Relaxed point defects in Zn2SiO4 (R-3)

Each is one defect in a periodic cell, named by the atoms that it adds and removes. Nearby atoms may have rearranged, and its site needn't be the most stable one. Unless it was free, the lattice is the bulk crystal's, which may come from another functional.

B in place of one Si atom (BO48Si11Zn24, charge +1, atomic moments summing to 1.8 μB), relaxed in r2SCAN:
84
Lattice="6.9719 -4.0252 6.1921 -6.9719 -4.0252 6.1921 0 -8.0504 -6.1921" pbc="T T T"
O -2.223 -9.415 -3.897
O 2.288 -9.317 -3.862
O -0.052 -5.401 -3.831
Zn -1.64 -10.336 -2.288
Zn 2.834 -8.291 -2.301
Zn -1.208 -5.48 -2.256
Zn 1.192 -10.647 -0.789
Zn -2.791 -7.734 -0.754
Zn 1.553 -5.706 -0.751
O 2.324 -9.041 -0.567
O -2.014 -9.537 -0.542
O -0.42 -5.56 -0.441
Zn -4.181 -12.265 0.789
O -2.277 -11.875 0.757
O 0.04 -10.658 0.777
Si -1.576 -10.402 0.783
Zn 5.751 -9.534 0.792
Si 2.826 -8.239 0.771
O 4.451 -8.079 0.765
O -2.172 -6.7 0.798
O 2.189 -6.725 0.769
B -1.25 -5.551 0.781
O -2.06 -4.306 0.761
Zn -1.557 -2.394 0.791
O 4.657 -11.146 0.964
O -5.028 -10.511 0.981
O 0.372 -2.473 0.957
O -0.464 -5.594 2.015
O -1.965 -9.578 2.139
O 2.328 -8.996 2.125
O 2.524 -12.061 2.33
Si 4.149 -11.911 2.309
Zn 1.237 -10.609 2.311
Si -5.405 -9.692 2.339
O -4.692 -8.215 2.333
Zn -2.795 -7.819 2.288
Zn 1.495 -5.705 2.269
O 2.177 -3.896 2.324
Si 1.262 -2.54 2.322
O -0.308 -13.593 2.524
O -4.606 -5.011 2.519
O 4.946 -5.552 2.557
O 4.671 -11.123 3.653
O -4.994 -10.532 3.689
O 0.305 -2.514 3.65
O -2.191 -12.208 3.844
Zn -1.239 -5.525 3.828
O -2.49 -4.044 3.817
Si -1.249 -13.547 3.869
Zn -1.564 -10.369 3.884
Zn 2.779 -8.241 3.852
O 4.694 -7.882 3.902
Si 5.385 -6.398 3.887
Si -4.119 -4.198 3.862
O 1.931 -6.492 4.003
O 0.379 -10.555 4.063
O -2.366 -7.099 4.051
O -0.348 -13.586 5.231
O -4.612 -4.949 5.22
O 4.981 -5.62 5.265
Zn 1.594 -13.757 5.41
Si 1.271 -10.595 5.422
O -2.223 -9.371 5.416
O 2.291 -9.309 5.411
O -4.484 -8.022 5.431
Si -2.853 -7.861 5.413
Zn -5.735 -6.53 5.405
Si 1.576 -5.702 5.387
O -0.05 -5.466 5.386
O 2.267 -4.223 5.421
Zn 4.176 -3.831 5.416
O 2.241 -11.914 5.466
O -2.357 -7.051 6.749
O 2.05 -6.567 6.707
O 0.315 -10.554 6.753
Zn -1.649 -10.363 6.986
Zn 2.919 -8.35 6.961
Zn -1.198 -5.453 6.961
Zn 1.181 -10.621 8.504
Zn -2.841 -7.783 8.508
Zn 1.644 -5.755 8.462
O 0.036 -10.656 10.074
O -2.259 -6.789 10.073
O 2.237 -6.707 10.055

B in place of one Si atom (BO48Si11Zn24, atomic moments summing to 0.9 μB), loosely relaxed in r2SCAN:
84
Lattice="6.9719 -4.0252 6.1921 -6.9719 -4.0252 6.1921 0 -8.0504 -6.1921" pbc="T T T"
O -2.228 -9.411 -3.9
O 2.303 -9.31 -3.853
O -0.055 -5.405 -3.826
Zn -1.646 -10.335 -2.292
Zn 2.838 -8.281 -2.292
Zn -1.205 -5.478 -2.24
Zn 1.19 -10.646 -0.789
Zn -2.788 -7.708 -0.743
Zn 1.533 -5.704 -0.743
O 2.33 -9.043 -0.559
O -2.019 -9.538 -0.547
O -0.424 -5.559 -0.441
Zn -4.18 -12.261 0.793
O -2.276 -11.873 0.753
O 0.037 -10.653 0.775
Si -1.581 -10.395 0.782
Zn 5.755 -9.537 0.8
Si 2.828 -8.237 0.777
O 4.454 -8.083 0.772
O -2.214 -6.676 0.782
O 2.203 -6.721 0.772
B -1.262 -5.57 0.782
O -2.055 -4.282 0.761
Zn -1.543 -2.39 0.786
O 4.649 -11.145 0.961
O -5.036 -10.512 0.986
O 0.389 -2.425 0.959
O -0.468 -5.558 2.013
O -1.974 -9.577 2.136
O 2.328 -8.996 2.129
O 2.515 -12.064 2.318
Si 4.141 -11.909 2.308
Zn 1.232 -10.608 2.311
Si -5.405 -9.686 2.346
O -4.688 -8.218 2.334
Zn -2.777 -7.78 2.268
Zn 1.469 -5.697 2.258
O 2.174 -3.885 2.33
Si 1.268 -2.527 2.324
O -0.31 -13.595 2.524
O -4.633 -4.997 2.522
O 4.948 -5.549 2.554
O 4.659 -11.115 3.645
O -4.996 -10.532 3.693
O 0.307 -2.491 3.652
O -2.188 -12.207 3.85
Zn -1.237 -5.521 3.808
O -2.501 -4.04 3.816
Si -1.251 -13.546 3.871
Zn -1.574 -10.36 3.878
Zn 2.777 -8.234 3.857
O 4.691 -7.874 3.901
Si 5.388 -6.395 3.885
Si -4.127 -4.193 3.863
O 1.927 -6.485 3.997
O 0.369 -10.547 4.058
O -2.362 -7.1 4.057
O -0.354 -13.599 5.233
O -4.618 -4.941 5.224
O 4.997 -5.603 5.257
Zn 1.593 -13.753 5.416
O 2.228 -11.917 5.449
Si 1.267 -10.597 5.417
O -2.228 -9.373 5.418
O 2.277 -9.305 5.405
O -4.487 -8.022 5.432
Si -2.859 -7.862 5.41
Zn -5.734 -6.532 5.402
Si 1.571 -5.704 5.386
O -0.054 -5.461 5.385
O 2.265 -4.224 5.422
Zn 4.175 -3.829 5.414
O 0.31 -10.553 6.747
O -2.356 -7.055 6.748
O 2.045 -6.575 6.701
Zn -1.65 -10.364 6.984
Zn 2.946 -8.378 6.963
Zn -1.202 -5.455 6.958
Zn 1.19 -10.629 8.498
Zn -2.848 -7.784 8.505
Zn 1.646 -5.766 8.455
O 0.038 -10.654 10.067
O -2.262 -6.788 10.068
O 2.229 -6.703 10.059

B in place of one Si atom (BO96Si23Zn48, charge -1), relaxed in r2SCAN:
168
Lattice="-6.9719 12.0756 0 6.9719 12.0756 0 0 8.0504 -12.3841" pbc="T T T"
O 1.977 17.622 -11.872
O 0.308 13.603 -11.833
O -2.337 17.091 -11.831
Zn -1.232 10.582 -11.561
O -2.517 12.041 -11.633
Zn -1.652 13.787 -11.6
Zn 2.821 15.852 -11.614
O 4.767 15.962 -11.629
Zn 5.391 17.802 -11.605
Zn -1.195 18.693 -11.647
Zn -4.182 19.93 -11.588
O -2.282 20.312 -11.614
O 0.034 21.539 -11.613
Si -1.585 21.785 -11.609
Si 2.832 23.971 -11.61
O -2.288 25.418 -11.613
O 2.226 25.494 -11.61
Si -1.27 26.701 -11.61
O 4.632 21.052 -11.43
O -5.034 21.681 -11.392
O 0.357 29.717 -11.414
O -1.971 22.599 -10.251
O 2.318 23.224 -10.258
O -0.374 26.633 -10.251
Zn 1.183 13.515 -10.076
Zn -2.837 16.37 -10.079
Si -5.717 17.576 -10.056
Zn 1.633 18.421 -10.109
O 4.722 18.782 -10.071
O 2.498 20.162 -10.07
Si 4.125 20.311 -10.067
Zn 1.22 21.617 -10.07
Zn -2.812 24.353 -10.07
Zn 1.57 26.477 -10.065
Si 1.552 10.421 -10.031
O -0.066 10.671 -10.013
O 2.257 11.895 -10.046
O -4.781 16.241 -10.045
O -4.703 18.862 -10.048
O 2.326 15.12 -9.861
O -0.325 18.604 -9.875
O -2.018 14.589 -9.848
O 1.992 9.589 -8.691
O -6.668 17.611 -8.723
O 4.638 21.117 -8.747
O -2.277 12.254 -8.573
O 0.036 13.496 -8.518
Si -1.588 13.726 -8.516
Si 2.841 15.92 -8.524
O 4.467 16.062 -8.533
O -2.272 17.361 -8.507
O 2.237 17.443 -8.539
Zn 5.318 17.822 -8.492
Si -1.258 18.648 -8.525
Zn -4.149 19.89 -8.487
O -2.2 19.982 -8.535
Zn -1.579 21.822 -8.505
Zn 2.803 23.935 -8.5
Zn -1.225 26.675 -8.491
Zn -1.183 10.64 -8.374
O 0.356 21.639 -8.328
O -2.351 25.083 -8.325
O 1.965 25.699 -8.332
O 2.333 15.175 -7.17
O -0.341 18.585 -7.179
O -1.977 14.511 -7.146
O 2.491 12.098 -6.957
Si 4.111 12.252 -6.968
Zn 1.219 13.565 -6.975
Si -5.38 14.412 -6.955
Zn -2.786 16.273 -6.97
Zn -5.774 17.525 -6.973
Zn 1.614 18.456 -6.993
O 2.231 20.284 -6.96
Si 1.261 21.594 -6.969
O -2.228 22.817 -6.97
O 2.238 22.899 -6.97
O -0.033 26.732 -6.952
Zn 1.51 10.378 -6.912
O -4.698 15.899 -6.945
Zn 4.206 20.492 -6.933
O 4.946 18.623 -6.75
O -4.636 19.127 -6.748
O -0.393 10.534 -6.636
O 4.624 13.061 -5.633
O -4.922 13.548 -5.643
O 0.306 21.615 -5.635
O 0.034 5.442 -5.419
O -2.234 9.44 -5.422
O 2.284 9.388 -5.417
B -1.272 10.591 -5.418
Zn -3.998 11.728 -5.402
O -2.103 11.823 -5.446
Zn -1.565 13.637 -5.412
Zn 5.772 14.663 -5.398
Zn 2.792 15.899 -5.417
O 4.698 16.29 -5.435
Si 5.385 17.775 -5.419
Zn -1.204 18.617 -5.426
Si -4.118 19.937 -5.417
O -2.49 20.068 -5.433
Zn -1.649 21.826 -5.406
O 0.383 13.698 -5.233
O -2.321 17.025 -5.235
O 1.978 17.669 -5.242
O -0.45 10.536 -4.189
O -1.978 6.519 -4.068
O 2.345 7.104 -4.064
Zn 1.437 10.379 -3.956
Zn 1.231 5.509 -3.886
Zn -2.746 8.35 -3.946
O 2.165 12.208 -3.864
Zn 4.102 12.33 -3.879
Si 1.263 13.566 -3.876
Zn -5.316 14.364 -3.908
O -2.237 14.736 -3.902
O 2.31 14.831 -3.866
O -4.457 16.125 -3.869
Si -2.828 16.26 -3.89
Si 1.603 18.489 -3.883
O -0.022 18.726 -3.877
O 2.303 19.959 -3.864
Zn 1.202 21.564 -3.885
O -2.01 22.634 -3.654
O -4.663 11.101 -3.64
O 6.667 14.583 -3.647
O -2.309 17.065 -2.553
Zn -1.238 10.592 -2.456
O 0.307 13.625 -2.543
O 2.028 17.633 -2.548
Zn -1.581 5.749 -2.332
Zn 2.782 7.876 -2.332
Si -4.152 11.897 -2.306
O -2.532 12.044 -2.301
O 4.691 13.35 -2.325
O -4.756 13.422 -2.305
Zn -1.654 13.775 -2.323
Si 5.713 14.631 -2.314
Zn 2.844 15.847 -2.311
O 4.786 15.974 -2.336
Zn -1.192 18.688 -2.325
O -2.277 20.306 -2.335
O 0.037 21.53 -2.322
Si -1.581 21.782 -2.324
O 1.938 9.625 -2.188
O 0.36 5.563 -2.141
O -2.348 8.992 -2.136
O 4.997 10.518 -0.967
O -0.377 2.485 -0.944
O -4.67 11.158 -0.945
Si 1.257 5.502 -0.785
O -2.241 6.718 -0.782
O 2.275 6.786 -0.792
Si -2.847 8.243 -0.789
Si 1.546 10.426 -0.827
O -0.072 10.678 -0.843
O 2.258 11.896 -0.783
Zn 4.163 12.28 -0.791
Zn 1.185 13.517 -0.795
Zn -5.408 14.399 -0.764
O -4.78 16.241 -0.761
Zn -2.837 16.363 -0.801
Zn 1.64 18.422 -0.796
O 2.498 20.166 -0.754
Zn 1.22 21.621 -0.781
O -2.022 14.579 -0.559
O 2.319 15.123 -0.563
O -0.32 18.602 -0.561
